Relaxed structures: amorphous Fe34B28Co23Si15

A learned potential made each cell by melting and quenching, and DFT then relaxed it at 0 K.

A cell of the glass, with its volume free (B27Co23Fe33Si15), relaxed in r2SCAN:
98
Lattice="9.8052 0 0 0 9.8052 0 0 0 9.8052" pbc="T T T"
B 0.982 0.217 0.307
Si 2.824 1.35 0.359
B 4.208 5.32 0.384
Fe 8.595 0.137 0.742
Fe 6.809 7.51 0.716
Co 0.751 5.33 0.803
Co 9.107 7.18 0.916
B 9.699 3.471 1.042
B 6.948 1.474 1.072
B 2.584 4.537 1.053
Co 4.895 1.219 1.277
Co 2.849 6.565 1.335
Fe 6.003 3.481 1.511
Si 4.53 8.461 1.458
Fe 1.154 8.462 1.644
Fe 8.247 4.892 1.733
B 4.121 4.346 1.83
Fe 0.8 1.519 1.905
Co 2.933 2.784 2.149
Fe 5.326 6.023 2.133
Co 6.584 9.469 2.248
Co 8.303 2.529 2.279
B 8.404 8.524 2.269
Co 2.97 0.2 2.436
B 1.142 6.282 2.602
Si 7.509 6.725 2.84
Co 0.651 3.98 2.856
B 6.759 4.609 3.034
B 4.833 0.128 3.159
Si 6.272 1.803 3.168
Fe 8.751 0.32 3.379
Fe 2.72 4.974 3.41
B 4.002 1.713 3.5
Co 9.76 7.69 3.581
Fe 4.937 3.865 3.706
Co 2.544 7.45 3.66
Fe 5.044 7.913 3.704
Si 1.241 9.671 3.756
Si 9.791 2.155 4.083
Si 8.636 4.484 4.052
B 4.286 6.039 4.078
Co 2.303 2.466 4.48
Fe 7.52 8.311 4.463
Fe 6.32 5.836 4.7
Co 6.002 0.245 4.819
Fe 0.778 5.828 4.806
B 8.558 6.577 4.813
Co 7.561 2.593 4.86
Fe 3.485 9.327 5.025
B 1.385 8.109 5.164
Co 4.629 2.188 5.43
B 2.255 4.347 5.402
B 4.423 6.908 5.637
B 5.868 7.851 5.613
Si 8.18 0.541 5.692
Co 0.71 0.691 5.813
Fe 0.411 3.526 5.821
Co 4.136 4.872 5.789
B 7.529 7.047 6.131
Si 6.155 3.828 6.199
Fe 8.301 5.103 6.26
Fe 2.435 6.813 6.333
Fe 9.429 8.071 6.284
B 4.87 0.416 6.487
Si 2.833 1.279 6.454
B 1.469 5.034 6.825
Co 6.432 1.493 7.013
Fe 6.908 8.858 7.008
Fe 5.94 6.282 7.16
Si 1.837 8.867 7.155
Fe 8.241 2.833 7.341
Fe 4.389 8.41 7.284
B 0.55 2.321 7.396
Fe 2.595 3.4 7.39
Co 8.849 0.492 7.81
Si 0.627 6.59 7.88
Si 4.498 4.787 8.065
B 7.735 4.726 8.221
Fe 8.147 6.77 8.218
Fe 1.556 0.945 8.306
Co 4.22 1.131 8.286
Co 0.038 4.422 8.253
B 2.883 7.342 8.284
B 6.313 7.776 8.555
Fe 2.427 5.435 8.86
Fe 0.234 8.575 8.925
B 7.951 8.678 8.915
Si 5.96 2.402 9.038
Fe 4.597 7.059 9.321
Si 9.6 1.916 9.396
Fe 6.171 9.752 9.39
Co 6.3 5.2 9.579
Fe 2.866 8.89 9.628
Co 1.597 3.19 9.738
Fe 7.906 3.295 9.731
Fe 4.042 3.352 9.742
B 8.546 5.407 9.661
B 1.519 7.158 9.741

A cell of the glass, with its volume free (B29Co23Fe35Si15), relaxed in r2SCAN:
102
Lattice="9.9281 0 0 0 9.9281 0 0 0 9.9281" pbc="T T T"
Co 1.077 7.177 0.209
Si 8.68 7.513 0.224
Fe 4.729 5.98 0.606
B 5.266 1.63 0.682
B 3.064 7.38 0.706
Fe 2.914 1.428 0.8
Si 1.183 3.321 0.871
B 0.351 8.899 0.873
B 8.467 1.704 1.038
B 6.157 0.075 1.113
Co 2.455 5.233 1.125
Co 7.054 6.318 1.1
Fe 0.474 0.994 1.227
Fe 8.273 9.61 1.164
Fe 4.568 3.462 1.314
Co 4.633 8.616 1.267
Fe 9.616 5.406 1.436
B 6.786 8.325 1.605
Si 7.223 4.231 1.7
Co 6.747 2.034 1.922
Fe 2.129 8.978 2.002
Co 9.203 3.19 2.202
B 5.657 7.212 2.348
Fe 4.437 0.976 2.529
Si 1.394 6.753 2.517
B 3.118 2.865 2.612
B 9.793 9.21 2.596
B 3.667 4.673 2.693
Co 3.635 6.859 2.697
B 8.195 8.614 3.04
Fe 1.513 4.295 3.1
Co 5.646 5.318 3.097
Fe 1.418 1.853 3.206
Fe 8.655 1.108 3.279
Si 7.758 6.308 3.357
Fe 6.279 9.43 3.373
Co 4.847 3.09 3.717
Si 3.654 9.026 3.796
B 6.486 1.663 3.888
Fe 7.347 3.621 3.938
Co 9.758 7.369 3.921
B 3.259 1.826 4.074
B 9.741 2.967 4.068
Co 1.167 9.53 4.152
Co 9.353 4.947 4.363
B 9.107 9.314 4.436
B 1.305 5.765 4.523
Fe 5.196 7.333 4.552
Fe 3.393 5.209 4.677
Fe 4.901 0.884 4.966
Co 2.294 7.459 5.042
B 5.333 4.476 5.051
Fe 7.611 8.05 5.056
Si 0.079 1.176 5.36
Fe 1.384 3.646 5.376
Co 7.589 0.637 5.451
Fe 6.948 5.506 5.632
B 8.814 6.539 5.57
Co 2.304 1.266 5.702
B 6.017 9.188 5.659
Fe 6.2 2.734 5.79
Si 3.804 3.03 5.77
Co 8.774 2.957 5.814
B 4.9 5.876 6.035
B 1.907 9.238 6.003
Co 3.915 9.063 6.186
Fe 9.897 8.399 6.295
B 8.802 4.962 6.369
B 3.819 7.146 6.43
Fe 0.652 5.931 6.477
Fe 5.86 7.564 6.938
B 7.438 1.835 7.092
Fe 2.92 5.456 7.136
Co 5.747 0.497 7.325
Si 7.697 9.16 7.322
Fe 5.047 4.309 7.365
B 1.161 0.004 7.472
Co 9.158 1.112 7.525
Si 0.263 3.527 7.465
Si 3.256 0.804 7.646
Co 2.531 3.085 7.568
Fe 8.269 6.845 7.55
Fe 2.029 7.818 7.605
Fe 7.574 3.966 7.693
B 6.066 2.542 7.835
B 0.213 6.839 8.328
Si 6.361 6.083 8.692
Fe 4.212 7.603 8.702
Fe 9.754 8.998 8.767
Fe 1.237 1.648 8.871
Co 4.53 2.178 8.903
Co 1.175 4.932 8.982
Si 8.787 5.26 9.175
B 2.705 6.264 9.24
Fe 7.045 1.339 9.327
Si 3.471 4.158 9.281
Co 6.618 8.437 9.341
Si 4.762 9.878 9.338
B 9.115 0.921 9.521
Fe 9.155 3.013 9.521
Fe 2.314 9.332 9.51
Fe 6.222 3.858 9.609

A cell of the glass, with its volume free (B27Co23Fe33Si15), relaxed in r2SCAN:
98
Lattice="9.8329 0 0 0 9.8329 0 0 0 9.8329" pbc="T T T"
Co 4.678 4.034 0.036
Fe 9.424 5.557 0.032
B 8.134 0.319 0.113
Co 2.028 5.06 0.23
Fe 0.375 9.684 0.31
Co 8.232 8.104 0.379
B 2.476 8.856 0.388
Si 2.976 2.634 0.456
Si 7.21 5.951 0.669
Si 4.466 6.107 0.697
Fe 0.833 7.351 0.797
Si 6.614 3.307 0.881
Co 5.248 1.495 0.955
B 4.41 9.355 0.988
Co 8.65 1.923 1.078
Fe 5.893 7.765 1.536
Co 2.787 0.637 1.582
Fe 8.565 4.302 1.827
B 1.439 8.909 1.951
Fe 3.287 7.824 2.085
B 9.443 8.584 2.08
Si 7.301 9.815 2.059
Fe 1.324 2.957 2.153
Co 3.246 4.962 2.212
Si 0.919 5.465 2.206
Co 5.851 5.009 2.329
Co 8.663 6.653 2.458
Fe 4.261 2.87 2.678
Co 4.908 0.185 2.922
Fe 6.739 2.238 2.945
Fe 0.576 0.538 3.136
B 4.574 6.508 3.067
Si 9.088 2.549 3.211
B 2.375 9.255 3.374
Si 2.702 1.401 3.745
Fe 0.847 7.673 3.658
Si 7.502 4.497 3.802
Co 8.43 8.874 3.81
B 4.362 4.904 3.871
Fe 6.096 8.2 3.855
Si 2.332 3.911 4.082
Fe 0.013 4.829 4.235
B 5.078 1.839 4.265
Fe 2.609 6.144 4.301
Si 3.784 8.093 4.468
Si 6.752 0.531 4.816
Co 5.648 3.678 4.777
Si 8.403 6.795 4.768
Fe 0.8 2.293 4.93
Fe 5.644 6.2 4.948
Co 7.951 2.438 5.159
Fe 4.411 0.306 5.353
Si 9.227 0.362 5.42
B 0.842 6.4 5.425
Co 3.412 2.509 5.53
Fe 1.834 0.13 6
B 9.308 3.709 5.997
Co 7.653 4.941 5.965
B 5.405 8.186 6.033
Co 7.339 8.32 6.013
Fe 3.857 4.858 6.057
Fe 1.473 4.373 6.323
B 9.442 5.661 6.349
Si 2.544 7.035 6.381
Fe 0.008 8.108 6.442
B 5.845 4.595 6.576
B 7.449 1.394 6.8
B 1.851 2.19 6.801
B 7.683 3.148 7.015
B 3.496 1.203 7.102
Co 3.805 8.749 7.065
Co 5.862 0.258 7.178
Fe 9.578 1.924 7.153
Fe 5.351 2.563 7.154
Fe 5.558 6.502 7.395
B 6.418 8.306 7.821
Co 9.176 4.315 7.899
B 4.781 4.485 7.945
Fe 0.838 6.341 7.883
B 0.379 9.686 7.862
Co 3.063 3.272 8.049
Co 8.062 6.742 7.986
Fe 8.214 9.515 7.974
Fe 3.291 5.896 8.222
B 1.386 4.442 8.329
Co 1.896 8.404 8.374
Fe 1.776 1.126 8.522
Fe 6.842 4.52 8.485
B 9.646 8.024 8.706
Fe 7.207 1.977 8.765
Fe 3.998 0.613 8.978
B 9.355 1.233 9.002
B 6.37 7.393 9.276
Co 4.3 7.983 9.325
Fe 0.595 2.983 9.591
Fe 6.22 9.512 9.586
B 8.431 3.617 9.711
B 2.611 7.049 9.83

A cell of the glass, with its volume free (B29Co23Fe35Si15), relaxed in r2SCAN:
102
Lattice="9.9252 0 0 0 9.9252 0 0 0 9.9252" pbc="T T T"
Co 0.278 9.674 0.167
Si 2.626 1.57 0.487
B 4.76 6.373 0.659
Fe 2.845 7.51 0.82
Fe 5.761 0.568 0.937
Co 8.011 1.111 1.011
Si 6.004 3.041 0.989
Si 7.924 8.839 1.005
Co 4.06 4.509 1.18
Fe 0.287 2.051 1.272
B 0.419 4.112 1.332
Si 0.448 7.668 1.418
Co 9.169 5.71 1.685
Fe 3.547 9.722 1.718
Fe 8.17 3.576 1.753
Si 5.309 8.111 1.77
Co 6.383 5.752 1.879
Fe 1.833 5.573 1.991
Fe 4.132 2.28 2.199
Si 1.362 0.052 2.284
Co 2.016 3.176 2.395
B 8.69 1.59 2.745
Fe 4.004 6.401 2.765
Fe 6.616 2 2.936
B 5.347 4.01 2.863
Si 7.929 7.282 2.878
B 4.99 0.631 2.97
Fe 9.046 9.371 3.011
B 3.557 4.256 3.181
Co 0.021 4.111 3.532
Fe 0.203 6.889 3.645
Co 0.503 1.615 3.748
Co 7.109 4.259 3.91
Fe 3.019 0.75 4.024
B 7.757 0.695 3.999
Si 5.906 6.793 4.046
Si 2.533 7.686 3.952
Fe 4.662 8.753 3.961
B 8.505 2.633 4.139
B 8.665 5.501 4.185
B 6.057 0.502 4.281
Co 2.251 5.408 4.416
Co 1.085 9.267 4.524
Fe 4.762 2.501 4.596
Co 4.8 4.934 4.657
Fe 2.331 3.091 4.91
B 9.323 8.32 4.88
Fe 7.096 8.677 4.9
B 0.339 5.336 5.178
Co 9.096 0.393 5.428
Co 7.029 2.091 5.481
B 9.798 2.447 5.479
B 9.01 6.642 5.48
B 6.284 3.963 5.722
Fe 8.634 4.067 5.775
B 5.114 8.235 5.816
Co 3.706 6.805 5.947
B 3.414 1.438 6.041
B 3.341 4.736 6.008
Fe 7.044 6.081 6.014
Fe 1.13 7.116 5.983
Fe 2.893 9.146 5.993
Co 5.169 0.317 6.111
Fe 1.334 1.223 6.339
Si 7.36 0.234 6.753
B 0.81 8.998 6.807
Fe 8.773 8.172 6.86
Co 5.014 4.697 7.103
Si 5.255 2.395 7.176
Co 8.83 1.99 7.332
Fe 2.951 3.109 7.299
Si 0.659 3.56 7.354
Fe 9.363 5.612 7.408
B 4.213 8.417 7.405
Fe 6.205 8.19 7.468
Fe 2.187 5.482 7.597
Si 7.315 4.02 7.678
B 9.69 0.152 7.82
B 0.552 7.213 7.901
Fe 3.353 0.613 8.037
B 6.174 6.116 7.95
B 7.717 6.906 7.981
Fe 2.343 7.953 8.248
B 1.448 9.785 8.26
Si 5.672 0.421 8.515
Co 4.31 6.565 8.599
Co 1.039 1.765 8.74
Co 7.939 9.727 8.818
B 3.82 4.488 8.856
Co 6.941 2.228 8.992
B 9.046 1.442 9.299
Co 4.373 2.593 9.375
Fe 9.226 3.586 9.436
Fe 5.89 4.756 9.449
Fe 9.072 7.534 9.354
Fe 4.429 8.786 9.514
Fe 0.723 5.792 9.623
Si 7.997 5.571 9.725
Fe 6.487 7.398 9.733
B 2.422 9.459 9.738
Fe 2.013 3.76 9.775
B 2.871 5.712 9.77
